Relaxed structures: BeHf on amorphous Al2O3

The learned potential PET-MAD made the oxide and the electrode by melting and quenching. DFT then relaxed the atoms toward forces of 0.1 eV/Å.

A periodic stack of oxide and electrode (Al58Be40Hf39O87), relaxed in r2SCAN:
224
Lattice="10.5 0 0 0 10.5 0 0 0 27.4862" pbc="T T T"
O 1.034 6.488 0.144
O 4.554 10.109 0.098
O 8.991 2.29 0.15
Al 1.808 2.866 0.173
O 9.26 5.647 0.374
O 6.726 6.594 0.435
Al 8.502 9.966 0.409
O 9.113 8.211 0.483
O 3.481 2.317 0.63
Al 4.862 1.139 0.756
O 0.428 3.782 0.862
O 1.126 1.14 1.018
Al 5.366 5.697 1.096
O 2.337 8.738 1.244
O 3.721 6.195 1.39
Al 7.747 7.587 1.444
Al 0.199 5.421 1.482
O 7.092 9.166 1.532
O 8.683 0.436 1.938
Al 9.132 2.148 1.906
O 5.808 1.059 2.266
O 7.842 3.206 2.565
O 5.993 5.001 2.557
Al 0.961 0.818 2.72
O 1.321 6.038 2.742
Al 2.231 9.151 2.848
Al 7.037 10.304 2.861
Al 3.002 6.332 2.97
Al 7.838 4.965 3.117
O 9.603 5.215 3.066
O 7.679 6.894 3.105
O 10.445 2.173 3.193
Al 6.5 2.286 3.325
O 0.502 9.63 3.266
O 2.606 0.342 3.363
O 2.943 7.889 3.844
O 3.545 5.015 4.014
O 6.2 9.12 4.125
O 7.379 1.028 4.206
Al 5.367 4.823 4.218
Al 0.281 5.925 4.176
O 5.286 3.04 4.353
Al 6.834 7.502 4.555
Al 0.214 2.864 4.846
O 7.271 4.682 4.791
Al 0.1 9.159 4.928
O 5.46 6.44 5.018
Al 2.577 0.606 5.146
O 0.934 4.528 5.081
O 0.544 7.429 5.082
O 1.516 1.897 5.375
O 4.302 0.746 5.529
Al 2.661 4.704 5.549
O 9.109 9.821 5.481
O 9.148 2.709 5.611
Al 2.476 7.945 5.615
Al 5.322 9.779 5.562
Al 8.163 1.058 5.834
O 1.713 9.602 5.792
Al 4.965 2.365 6.016
Al 7.816 3.738 6.188
O 7.555 7.596 6.191
O 4.207 8.533 6.16
O 2.945 6.327 6.258
O 3.7 3.589 6.446
O 6.688 2.381 6.479
O 6.696 10.218 6.53
Al 4.643 6.861 6.564
Al 8.2 9.192 6.96
O 7.929 4.774 7.578
Al 7.389 6.471 7.651
O 5.62 6.39 7.916
Hf 6.9 0.836 8.396
Hf 3.174 3.266 8.496
O 8.73 7.284 8.452
Hf 1.512 9.914 8.458
Hf 9.93 1.212 8.686
Be 7.713 3.984 9.105
Be 3.876 0.85 9.202
Be 0.933 3.647 9.638
Hf 9.83 5.928 9.578
Be 2.061 5.646 9.76
Hf 8.666 9.029 9.75
Be 1.82 1.553 9.945
Hf 4.975 5.566 9.951
Hf 3.526 8.795 10.041
Be 9.532 3.554 10.319
Hf 5.514 2.771 10.408
Be 1.077 7.628 10.402
Hf 8.233 1.525 10.96
Hf 5.869 10.351 11.249
Be 3.315 0.883 11.395
Hf 2.838 3.68 11.425
Hf 0.673 9.986 11.373
Be 0.248 2.206 11.466
Hf 7.783 4.982 11.651
Hf 6.171 7.602 11.891
Hf 2.983 6.727 12.032
Be 8.253 9.749 12.168
Hf 0.261 4.804 12.337
Hf 9.465 7.422 12.404
Be 6.863 2.856 12.632
Be 9.801 0.773 13.242
Be 8.999 2.863 13.16
Hf 5.096 4.847 13.164
Hf 3.463 9.584 13.293
Be 7.551 0.935 13.417
Hf 4.903 1.647 13.493
Be 1.233 7.777 13.522
Hf 1.804 1.736 13.584
Be 6.097 9.52 13.775
Be 0.7 9.714 14.001
Be 4.558 7.194 14.244
Be 6.794 7.184 14.323
Hf 2.172 5.238 14.625
Hf 8.546 9.133 14.574
Hf 8.638 5.361 14.722
Be 10.24 3.072 14.896
Be 8.836 1.234 15.146
Hf 6.924 3.078 15.137
Be 6.743 0.393 15.288
Be 5.935 5.76 15.623
Hf 2.534 8.478 15.823
Hf 10.486 7.324 15.885
Hf 3.777 0.733 16.081
Be 4.005 6.361 16.098
Hf 0.593 0.621 16.24
Be 1.6 3.16 16.271
Be 0.143 4.66 16.339
Hf 5.599 8.611 16.279
Be 7.781 7.121 16.48
Hf 4.305 3.712 16.739
Be 6.331 1.261 17.137
Be 7.065 4.934 17.204
Hf 8.996 2.717 17.341
Hf 8.632 9.723 17.353
Hf 2.079 5.831 17.679
Be 5.142 6.144 17.836
Be 0.89 8.889 17.863
Be 2.178 2.024 17.952
Be 6.529 3.084 18.073
Hf 9.376 5.841 18.206
Be 2.29 10.409 18.183
Be 0.654 3.611 18.446
Be 6.173 9.961 18.524
Be 6.916 7.784 18.591
Hf 3.736 8.351 18.806
Hf 4.461 1.216 18.912
Be 7.54 1.153 18.92
Hf 10.476 0.643 19.145
Be 9.746 8.367 19.135
Al 6.735 5.203 19.597
O 2.415 6.613 19.619
Be 8.043 9.739 19.81
O 6.943 7.107 20.106
O 9.815 7.159 20.128
Al 4.02 5.727 20.368
O 5.21 1.814 20.617
O 8.313 5.097 20.622
Al 0.957 6.63 20.658
O 5.495 4.652 20.828
Al 9.683 3.908 20.852
Al 6.477 0.451 21.069
O 4.374 7.4 21.181
O 7.495 9.345 21.209
Al 8.378 6.823 21.283
Al 6.008 8.227 21.375
O 0.473 5.066 21.46
Al 5.624 3.088 21.757
O 3.069 5.291 21.878
O 5.224 9.839 21.935
O 1.494 7.635 22.008
O 6.979 1.71 22.33
O 9.418 3.113 22.381
O 6.867 7.058 22.596
Al 3.129 7.008 22.684
Al 1.62 4.802 22.785
O 9.301 7.147 22.791
O 4.428 2.115 22.88
Al 4.417 0.228 23.152
Al 8.4 2.13 23.336
O 6.081 3.961 23.302
Al 6.073 5.695 23.491
O 1.646 3.228 23.622
Al 0.386 7.394 23.565
O 2.755 0.599 23.77
O 1.639 6.162 23.928
O 4.492 6.337 23.869
O 3.355 8.553 23.858
Al 3.074 2.332 24.039
O 0.488 9.18 24.067
O 9.782 1.241 24.21
Al 8.171 7.456 24.181
Al 5.753 2.352 24.252
O 5.508 0.502 24.51
O 8.072 9.282 24.485
Al 2.116 9.64 24.45
Al 0.323 2.656 24.737
Al 9.618 10.063 24.833
O 7.423 2.246 24.853
O 7.147 6.112 24.893
Al 4.397 7.641 25.016
O 4.257 2.892 25.195
O 9.703 7.253 25.246
Al 6.581 9.916 25.398
O 10.099 3.977 25.484
O 5.817 8.4 25.488
O 1.356 1.95 26.073
O 2.139 9.806 26.201
Al 6.851 5.486 26.492
O 3.452 7.425 26.489
O 9.932 10.213 26.591
O 7.398 0.268 26.721
Al 7.442 2.186 26.665
O 7.659 4.025 26.715
Al 0.979 0.414 26.934
Al 4.329 3.398 26.878
Al 9.994 7.041 26.942
O 2.705 4.332 26.974
O 5.192 4.962 26.986
Al 9.415 3.979 27.056
O 5.775 2.3 27.258
Al 2.693 6.05 27.309
Al 3.282 9.028 27.348

A periodic stack of oxide and electrode (Al58Be40Hf39O87), relaxed in r2SCAN:
224
Lattice="10.5 0 0 0 10.5 0 0 0 26.9433" pbc="T T T"
O 9.853 0.879 0.194
O 7.056 7.645 0.431
O 7.093 2.434 0.57
O 2.104 9.865 0.601
O 2.511 1.749 0.806
Al 2.205 8.057 0.79
O 4.138 8.162 0.93
Al 8.173 1.075 0.959
Al 6.874 4.299 1.107
Al 0.3 10.044 1.086
O 0.327 3.281 1.335
O 5.069 3.645 1.273
Al 1.439 4.779 1.502
O 2.256 6.479 1.604
O 0.558 8.368 1.789
O 6.398 5.824 2.139
Al 7.257 7.363 2.227
Al 2.53 0.79 2.333
O 10.461 5.442 2.33
Al 9.676 3.848 2.518
O 7.973 4.097 2.464
O 8.623 0.578 2.554
Al 4.537 8.569 2.581
O 0.798 0.515 2.693
Al 4.098 3.549 2.763
O 2.598 4.445 2.84
Al 0.025 7.114 2.88
O 6.287 8.755 2.886
O 8.78 7.3 3.229
O 3.371 9.78 3.174
Al 2.728 6.153 3.266
O 3.566 1.942 3.364
O 4.129 7.124 3.585
Al 9.866 1.05 3.683
Al 6.713 4.855 3.719
O 9.783 2.865 3.971
O 5.001 4.378 4.072
O 1.334 6.798 4.144
Al 6.581 9.653 4.514
O 6.586 0.822 4.687
O 6.796 6.445 4.653
O 7.334 3.691 4.899
Al 5.216 7.135 5.012
Al 3.378 9.547 5.002
Al 8.465 7.097 5.106
Al 3.626 2.034 5.164
O 5.047 8.906 5.153
O 9.809 0.415 5.38
O 7.784 8.783 5.429
O 2.916 3.65 5.49
Al 9.025 3.709 5.518
Al 6.762 2.19 5.686
O 10.034 7.931 5.674
O 3.05 0.545 5.791
Al 1.144 7.257 5.883
O 8.998 5.491 5.96
O 2.321 8.576 6.04
O 5.074 2.58 6.073
Al 4.564 4.357 6.054
O 4.502 6.165 6.237
O 0.091 3.151 6.326
Al 9.21 9.416 6.374
Al 1.568 4.03 6.504
O 8.26 2.435 6.719
O 1.374 5.759 6.814
Al 9.927 1.509 6.869
O 0.925 0.841 7.703
Hf 2.295 9.814 7.842
O 2.267 3.566 8.05
Hf 8.899 5.588 8.149
Al 4.875 0.734 8.213
Hf 4.803 6.417 8.347
Be 9.048 8.048 8.792
Hf 8.231 2.59 8.974
Hf 1.811 5.548 8.99
Be 4.559 9.081 9.013
Hf 7.161 9.904 8.974
Be 0.696 8.202 9.147
Hf 4.221 3.522 9.152
Hf 9.934 10.478 9.214
Hf 1.129 2.399 9.312
Be 6.67 4.888 9.319
Be 7.163 7.132 9.613
Be 5.958 1.609 10.121
Be 10.2 6.708 10.056
Be 10.404 4.487 10.308
Be 1.419 9.662 10.539
Hf 3.522 0.784 10.647
Hf 2.97 7.715 10.609
Be 6.708 3.425 10.89
Hf 8.832 8.637 11.343
Hf 5.706 8.926 11.346
Hf 5.177 5.636 11.389
Hf 8.328 5.542 11.47
Be 9.36 2.981 11.59
Hf 2.308 3.843 11.703
Be 0.548 6.06 11.795
Hf 7.645 0.863 11.873
Be 4.935 2.761 11.953
Hf 0.605 0.911 12.077
Be 0.806 8.348 12.32
Be 5.183 0.743 12.936
Be 6.918 7.209 12.912
Hf 3.096 9.6 13.01
Be 3.26 1.8 13.057
Be 4.774 7.541 13.304
Hf 7.272 3.591 13.389
Be 4.362 4.391 13.465
Hf 2.542 6.319 13.467
Be 9.338 1.873 13.739
Hf 0.019 4.264 13.723
Hf 9.326 7.039 13.93
Be 2.551 3.74 14.322
Be 1.315 8.73 14.485
Hf 6.203 9.303 14.533
Hf 9.561 9.961 14.562
Hf 1.54 1.421 14.887
Hf 6.005 5.852 14.947
Be 7.411 1.249 15.057
Hf 4.862 2.441 15.054
Be 3.577 8.093 15.278
Be 3.897 10.488 15.255
Be 7.172 3.274 15.895
Be 1.147 3.902 16.026
Hf 0.872 6.664 16.031
Be 7.69 7.846 16.168
Hf 8.821 5.129 16.278
Hf 9.693 2.156 16.364
Hf 3.364 5.166 16.449
Be 7.818 10.228 16.538
Be 5.718 0.419 16.555
Be 5.333 7.61 16.724
Hf 1.715 9.665 16.919
Be 4.283 9.415 17.024
Be 3.731 0.988 17.051
Be 2.479 2.651 17.146
Be 6.058 4.5 17.274
Be 3.312 7.655 17.346
Be 4.639 2.992 17.597
Be 6.914 6.472 17.619
Hf 7.261 1.855 18.016
Hf 9.368 7.385 18.197
Hf 0.539 4.693 18.348
Be 1.73 7.062 18.386
Hf 6.474 9.131 18.525
Hf 7.973 4.657 19.051
Hf 4.75 6.18 19.066
Al 3.272 1.116 19.276
Be 3.184 8.666 19.269
O 8.249 8.591 19.718
O 7.584 0.621 19.791
O 2.506 10.055 19.884
O 4.807 1.733 20.137
Al 9.335 2.424 20.239
O 10.245 0.862 20.282
O 0.123 3.742 20.281
O 4.982 4.563 20.519
O 5.575 9.659 20.453
Al 8.958 10.07 20.473
O 2.442 2.169 20.552
Al 7.914 6.994 20.63
Al 6.117 0.781 20.818
Al 1.109 10.379 20.913
Al 4.013 3.114 20.981
O 6.056 6.947 21.024
O 10.491 9.008 21.111
Al 1.424 3.343 21.365
O 7.661 4.943 21.37
Al 4.781 8.33 21.359
O 2.721 4.462 21.683
Al 5.968 5.322 21.723
O 8.989 2.533 22.117
O 8.55 10.133 22.244
O 6.593 1.577 22.274
O 8.389 7.486 22.334
Al 8.674 4.211 22.63
Al 9.645 8.713 22.648
O 1.422 0.162 22.687
O 3.396 8.623 22.671
O 4.354 2.885 22.763
O 5.761 8.688 22.917
Al 8.207 1.173 23.132
O 1.082 2.854 23.057
Al 3.649 4.457 23.184
O 5.209 5.309 23.318
O 10.007 5.065 23.398
Al 7.175 7.985 23.545
Al 1.986 9.187 23.505
Al 5.614 2.022 23.748
O 0.479 8.281 23.81
Al 0.828 1.331 23.905
Al 4.468 9.325 24.021
Al 0.818 4.233 24.135
O 7.7 4.244 24.103
O 4.872 0.504 24.178
O 9.703 0.776 24.291
O 2.447 4.964 24.382
O 7.161 1.251 24.626
O 8.318 8.821 24.693
O 6.911 6.727 24.771
Al 6.181 5.002 24.96
O 2.84 9.663 24.969
O 5.37 3.305 25.243
O 1.714 1.593 25.421
Al 8.933 4.744 25.362
Al 0.301 7.685 25.497
O 5.445 8.911 25.514
Al 6.104 0.114 25.632
O 10.424 3.699 25.587
Al 9.091 10.333 25.714
O 9.519 6.469 25.778
Al 8.05 7.467 25.929
Al 2.904 5.648 25.991
O 4.644 6.043 26.028
O 1.879 7.168 26.129
Al 2.919 0.501 26.323
O 10.191 9.056 26.413
O 7.448 4.892 26.479
O 4.76 0.883 26.675
Al 5.329 7.581 26.658
O 7.549 10.372 26.728
Al 1.152 2.694 26.809
Al 5.401 2.513 26.867
O 2.165 4.339 26.896

A periodic stack of oxide and electrode (Al58Be40Hf39O87), relaxed in r2SCAN:
224
Lattice="10.5 0 0 0 10.5 0 0 0 27.3182" pbc="T T T"
O 8.274 8.407 0.098
O 5.924 0.333 0.308
O 8.233 2.118 0.276
Al 6.588 9.154 0.342
O 0.606 1.13 0.353
O 5.594 7.586 0.483
Al 6.547 6.039 0.658
Al 9.392 7.279 0.839
Al 3.934 6.792 0.881
Al 9.727 1.865 1.121
O 4.975 5.293 1.323
Al 2.131 1.651 1.395
Al 1.814 8.946 1.44
Al 7.051 1.177 1.544
O 7.988 6.401 1.701
O 5.892 2.449 1.845
O 0.329 7.902 1.786
O 3.198 7.95 2.118
O 7.061 9.81 2.088
O 1.662 5.378 2.161
O 2.094 0.041 2.29
O 3.055 3.047 2.287
Al 4.779 3.669 2.304
O 0.496 2.552 2.416
O 8.707 1.38 2.516
Al 1.665 3.881 3.038
Al 0.806 6.597 3.023
Al 7.973 6.18 3.449
Al 9.911 1.753 3.712
O 9.733 6.102 3.672
Al 6.793 9.222 3.693
O 5.21 4.131 3.961
Al 3.458 8.103 3.973
Al 1.881 0.266 4.07
O 7.105 7.504 4.133
O 0.077 0.185 4.245
O 7.815 4.589 4.223
O 1.688 7.419 4.3
O 5.137 8.994 4.251
O 2.432 1.793 4.573
O 1.01 4.531 4.581
Al 9.582 4.693 4.843
O 4.303 6.682 4.793
O 2.804 9.551 4.875
O 7.675 10.299 4.913
O 9.727 2.887 4.964
Al 6.605 3.592 5.189
Al 4.484 5.025 5.285
O 5.459 1.92 5.438
Al 9.409 9.938 5.412
Al 5.584 7.787 5.543
O 9.722 8.2 5.625
Al 3.694 2.051 5.759
O 3.326 3.866 5.926
Al 0.914 7.557 5.903
Al 6.849 1.005 6.096
O 7.701 2.546 6.207
Al 1.67 4.383 6.223
O 5.873 4.815 6.373
O 9.106 5.534 6.41
O 6.942 8.012 6.647
O 9.594 0.623 6.692
Al 3.079 9.571 6.677
Al 9.515 2.438 6.757
O 1.363 6.064 6.785
Al 8.601 7.302 6.815
O 4.332 8.284 6.844
O 3.421 0.792 7.023
O 0.773 3.098 7.02
O 1.474 8.836 6.974
O 6.974 0.171 7.669
Al 6.847 8.847 8.345
Hf 5.849 5.015 8.48
Hf 8.876 4.983 8.541
Hf 9.091 0.172 8.672
Hf 4.131 7.75 8.841
Hf 1.275 5.993 8.924
Be 9.123 8.028 8.928
Hf 1.261 2.95 9.031
Hf 1.201 8.877 9.043
Be 6.393 0.752 9.094
Hf 3.481 0.516 9.191
Be 3.481 4.338 9.429
Be 5.044 2.584 9.472
Be 9.332 2.631 9.6
Be 7.386 6.878 9.618
Be 7.217 3.004 9.782
Be 5.407 9.468 10.276
Be 10.303 4.443 10.581
Be 8.395 1.26 10.808
Be 7.409 5.141 10.765
Be 5.623 3.899 10.878
Hf 0.522 0.548 11.042
Be 1.909 4.686 11.066
Hf 9.538 6.845 11.075
Hf 8.002 9.267 11.27
Be 4.06 5.234 11.378
Hf 2.465 7.302 11.521
Hf 3.228 2.503 11.565
Hf 6.075 1.255 11.673
Hf 5.802 7.171 11.805
Be 0.712 3.053 12.064
Hf 3.468 10.05 12.051
Hf 8.541 3.356 12.325
Be 7.801 5.7 12.923
Be 2.654 4.641 13.046
Hf 0.177 5.604 13.121
Hf 5.552 4.087 13.349
Be 1.55 1.008 13.43
Hf 0.617 8.878 13.352
Be 4.137 6.255 13.508
Hf 9.063 0.582 13.577
Be 4.594 1.608 13.605
Be 8.486 7.57 13.673
Be 3.675 8.319 13.818
Be 2.193 6.932 14.133
Hf 6.297 9.29 14.178
Be 2.995 2.64 14.325
Be 6.329 6.44 14.322
Hf 0.553 3.211 14.702
Hf 6.754 1.8 14.819
Hf 3.565 0.072 15.249
Hf 8.278 4.497 15.294
Be 9.146 8.926 15.286
Hf 2.88 4.94 15.576
Be 9.123 2.058 15.799
Be 4.527 2.754 15.791
Be 2.01 8.351 15.823
Be 5.643 4.829 15.885
Hf 0.121 6.538 15.88
Hf 0.453 0.262 16.024
Hf 4.472 7.247 16.055
Hf 7.568 7.25 16.57
Be 5.553 9.377 16.787
Hf 7.857 0.068 16.915
Be 6.218 3.103 16.967
Hf 2.388 2.205 17.157
Be 10.325 3.108 17.169
Be 8.196 2.841 17.609
Be 1.365 4.557 17.574
Be 6.975 4.884 17.662
Hf 5.074 1.043 17.92
Hf 9.975 8.682 17.878
Hf 2.706 9.726 18.008
Hf 4.197 4.468 18.278
Hf 9.454 5.495 18.331
Hf 2.351 6.86 18.307
Be 9.853 1.192 18.358
Be 4.824 8.221 18.518
Be 6.829 8.845 18.464
Be 6.587 6.587 19.043
Al 8.216 10.154 19.928
O 9.568 0.978 20.036
Al 2.927 1.468 19.969
O 10.285 9.066 19.991
Al 8.143 2.365 20.14
O 2.353 10.13 20.213
O 9.357 6.201 20.316
O 2.617 6.862 20.387
O 3.93 4.342 20.495
O 4.652 1.571 20.632
O 6.663 6.28 20.602
Al 0.605 0.145 20.67
O 1.366 1.923 20.748
O 6.867 3.594 20.732
Al 3.328 8.617 20.666
O 7.225 0.881 20.853
O 9.285 3.592 20.911
Al 7.97 5.034 20.986
Al 9.518 7.847 20.992
Al 6.368 7.982 21.041
Al 5.199 3.246 21.104
O 5.031 9.222 21.142
O 8.003 8.753 21.209
Al 2.786 5.423 21.4
Al 5.662 0.342 21.493
Al 0.408 3.204 21.507
O 1.098 4.866 21.861
O 0.02 7.556 22.445
O 2.89 8.345 22.447
O 0.633 10.239 22.419
O 8.398 5.657 22.652
Al 10.259 5.831 22.745
O 5.147 3.129 22.844
O 5.971 7.582 22.854
O 2.951 1.368 22.954
O 3.708 5.734 22.968
O 5.586 0.379 23.242
O 0.299 2.605 23.187
Al 4.203 7.464 23.308
Al 1.268 8.668 23.259
Al 1.384 1.005 23.504
Al 7.108 6.457 23.672
Al 4.379 1.749 23.815
Al 4.681 4.465 23.907
O 10.427 5.323 24.429
O 6 5.403 24.437
O 1.724 9.858 24.625
O 1.564 7.365 24.701
Al 5.368 9.853 24.7
O 3.704 3.292 24.813
Al 0.12 3.443 24.771
O 4.207 8.445 24.821
O 8.271 7.085 24.907
O 1.153 1.743 25.269
O 4.432 0.703 25.356
O 9.005 3.678 25.498
O 9.741 9.843 25.631
Al 8.958 5.553 25.692
Al 2.596 8.449 25.672
Al 8.419 8.754 25.66
O 6.74 9.324 25.659
Al 2.481 2.815 25.925
Al 1.249 6.031 25.895
O 1.4 4.2 25.992
Al 0.761 0.056 26.101
O 5.987 2.788 26.152
Al 7.554 3.321 26.473
Al 4.98 1.558 26.8
O 7.517 5.116 26.832
O 10.153 6.318 26.843
O 2.766 6.832 26.839
O 1.899 9.383 27.064
O 3.228 1.969 27.302

A periodic stack of oxide and electrode (Al58Be40Hf39O87), relaxed in r2SCAN:
224
Lattice="10.5 0 0 0 10.5 0 0 0 27.2605" pbc="T T T"
O 7.732 2.707 -0.003
O 7.984 0.021 0.267
O 5.052 2.759 0.436
Al 4.786 4.634 0.381
Al 7.582 6.502 0.423
O 3.123 4.926 0.955
O 4.4 0.262 1.064
O 0.481 6.022 1.067
Al 2.002 7.186 1.093
O 3.667 8.148 1.119
Al 0.644 1.765 1.214
Al 2.751 9.793 1.235
Al 6.561 2.795 1.322
O 1.223 3.386 1.266
O 6.809 7.822 1.517
Al 8.29 0.383 1.945
O 2.045 0.878 1.941
O 1.369 8.798 1.878
O 6.117 4.349 2.001
O 8.357 6.139 2.045
Al 5.152 7.839 2.027
O 6.794 1.346 2.316
O 9.781 1.352 2.326
Al 1.966 4.648 2.362
Al 10.021 5.881 2.545
Al 5.316 0.374 2.578
O 2.318 6.406 2.761
Al 8.159 7.852 2.899
O 8.423 9.546 2.914
O 4.963 6.528 3.241
O 5.352 9.224 3.157
Al 2.715 1.83 3.302
O 3.004 3.57 3.387
O 9.931 7.413 3.414
O 0.44 4.706 3.505
Al 6.187 5.187 3.587
Al 0.759 8.556 3.56
O 4.323 1.215 3.741
Al 10.273 0.933 3.984
Al 3.334 6.847 4.199
O 1.379 1.568 4.4
O 2.201 8.237 4.524
O 7.691 5.046 4.626
O 7.375 7.69 4.58
O 0.136 9.831 4.609
Al 5.906 8.707 4.812
O 5.36 4.412 4.926
Al 3.695 4.029 5.003
O 8.931 1.048 5.093
Al 0.867 4.837 5.238
O 2.651 5.458 5.263
O 4.447 7.939 5.431
O 6.06 10.359 5.471
Al 4.726 1.211 5.562
Al 8.292 6.441 5.644
O 3.532 2.548 5.885
O 10.248 6.089 5.859
Al 3.041 8.918 5.939
Al 7.423 0.927 5.981
O 6.3 2.257 6.043
O 3.239 0.155 6.076
Al 6.977 4.019 6.148
Al 1.974 1.678 6.154
O 0.987 3.343 6.178
Al 9.806 10.233 6.249
O 8.763 3.509 6.773
O 9.926 8.622 6.908
O 0.461 0.969 7.037
Al 0.499 7.215 7.121
O 2.189 8.048 7.22
O 8.3 0.13 7.28
Al 10.291 2.812 7.424
Be 6.839 6.075 7.67
Hf 9.068 5.143 8.2
Hf 3.247 6.049 8.558
Be 7.87 0.152 8.755
Be 2.021 8.55 8.757
Hf 9.072 8.119 8.868
Be 0.986 4.555 9.156
Be 5.664 7.05 9.188
Hf 0.604 0.68 9.3
Hf 5.743 4.381 9.27
Be 0.646 6.591 9.271
Hf 5.09 0.939 9.358
Hf 2.988 2.859 9.941
Be 7.557 6.191 9.884
Be 10.228 3.051 9.997
Be 8.103 3.64 10.236
Be 2.783 10.315 10.227
Be 7.92 1.413 10.523
Hf 6.536 9.283 10.615
Be 2.055 5.499 10.703
Be 9.183 10.081 10.783
Hf 3.797 7.806 10.92
Hf 0.906 8.588 10.975
Be 4.128 5.069 11.224
Hf 9.97 5.498 11.242
Be 5.936 6.334 11.207
Hf 5.866 2.665 11.652
Be 1.167 3.709 11.698
Be 7.452 4.996 11.737
Hf 8.399 7.662 12.01
Hf 4.481 0.214 12.292
Hf 1.307 1.206 12.304
Be 3.188 3.456 12.481
Hf 8.927 2.829 12.557
Hf 7.799 10.42 13.039
Hf 2.487 5.903 13.215
Be 0.227 7.427 13.217
Be 10.396 9.668 13.168
Hf 5.631 7.894 13.292
Hf 2.694 8.893 13.635
Hf 5.542 4.697 13.653
Be 6.45 1.91 14.199
Hf 8.935 5.707 14.197
Hf 0.731 3.481 14.447
Be 9.643 1.202 14.452
Hf 3.743 2.131 14.595
Be 9.422 8.524 14.642
Be 5.748 10.29 14.656
Be 7.433 8.082 15.082
Be 3.9 7.054 15.235
Hf 1.212 0.156 15.354
Hf 1.14 7.185 15.536
Be 3.988 10.375 15.721
Hf 8.356 3.261 15.812
Be 5.359 8.533 15.839
Be 5.654 3.345 16.011
Be 5.786 1.258 16.14
Hf 3.352 4.714 16.211
Hf 6.336 5.972 16.196
Hf 8.05 10.348 16.306
Be 3.072 8.76 16.511
Be 2.054 2.514 16.582
Hf 9.209 7.232 17.08
Hf 0.389 4.745 17.224
Be 4.319 2.266 17.386
Be 6.933 8.169 17.434
Hf 10.209 1.623 17.544
Be 4.346 7.283 17.47
Be 0.224 9.397 17.469
Hf 2.464 0.38 18.027
Be 5.584 4.204 18.02
Hf 5.317 9.969 17.98
Hf 7.071 1.875 18.347
Be 8.032 4.702 18.295
Be 2.68 3.446 18.355
Hf 1.723 7.433 18.36
Be 3.968 5.471 18.628
Hf 8.483 9.294 19.162
Hf 6.312 6.582 19.353
O 8.211 5.326 19.848
Al 9.672 6.577 19.794
O 2.546 0.205 20.105
O 10.024 0.105 20.234
O 1.539 7.892 20.429
Al 1.067 9.667 20.372
O 7.648 1.639 20.486
O 8.824 7.871 20.794
Al 3.384 1.443 21.027
Al 9.325 1.46 21.08
O 9.999 3.084 21.12
O 4.822 2.583 21.2
O 0 5.556 21.17
Al 8.893 4.526 21.301
O 6.209 7.004 21.38
Al 6.515 2.388 21.614
O 2.34 2.753 21.595
Al 1.065 4.025 21.568
Al 2.22 6.891 21.714
O 2.583 5.171 21.772
O 7.442 3.801 22.094
Al 3.816 3.874 22.052
Al 7.687 7.648 22.195
O 3.689 7.854 22.169
O 1.328 9.912 22.248
O 3.834 0.444 22.562
O 5.141 5.035 22.726
O 8.608 5.882 22.708
O 9.309 0.843 22.788
Al 5.044 6.861 22.838
O 7.47 9.24 22.77
Al 2.984 9.395 22.763
O 6.394 1.407 23.125
O 1.217 7.214 23.14
Al 6.994 5.12 23.23
O 0.389 4.299 23.314
Al 10.357 6.039 23.296
Al 7.728 0.251 23.434
Al 0.331 0.206 23.473
O 4.092 3.104 23.733
Al 4.704 1.459 23.758
O 6.685 6.919 23.767
O 0.984 1.609 24.414
O 2.917 8.913 24.447
Al 4.701 4.605 24.607
Al 0.276 3.237 24.702
O 4.53 6.441 24.659
O 6.648 4.362 24.838
O 10.247 6.706 24.948
Al 1.207 7.953 24.901
O 0.494 9.688 24.926
O 7.909 0.191 25.18
O 9.115 2.822 25.218
O 4.525 0.752 25.395
Al 6.017 7.082 25.517
Al 3.941 9.528 25.698
Al 1.305 0.616 25.928
O 5.545 8.847 25.903
Al 7.99 3.979 25.99
O 0.9 4.331 25.984
O 3.885 4.238 26.087
O 7.661 7.696 26.296
Al 7.281 9.402 26.315
Al 8.685 1.349 26.376
Al 0.093 5.915 26.519
O 1.571 7.239 26.539
O 2.424 2.034 26.671
O 2.55 10.041 26.731
O 8.767 5.34 26.77
O 10.423 1.136 26.971
Al 4.071 1.481 26.997
Al 2.298 3.828 26.964
O 5.953 5.895 27.032
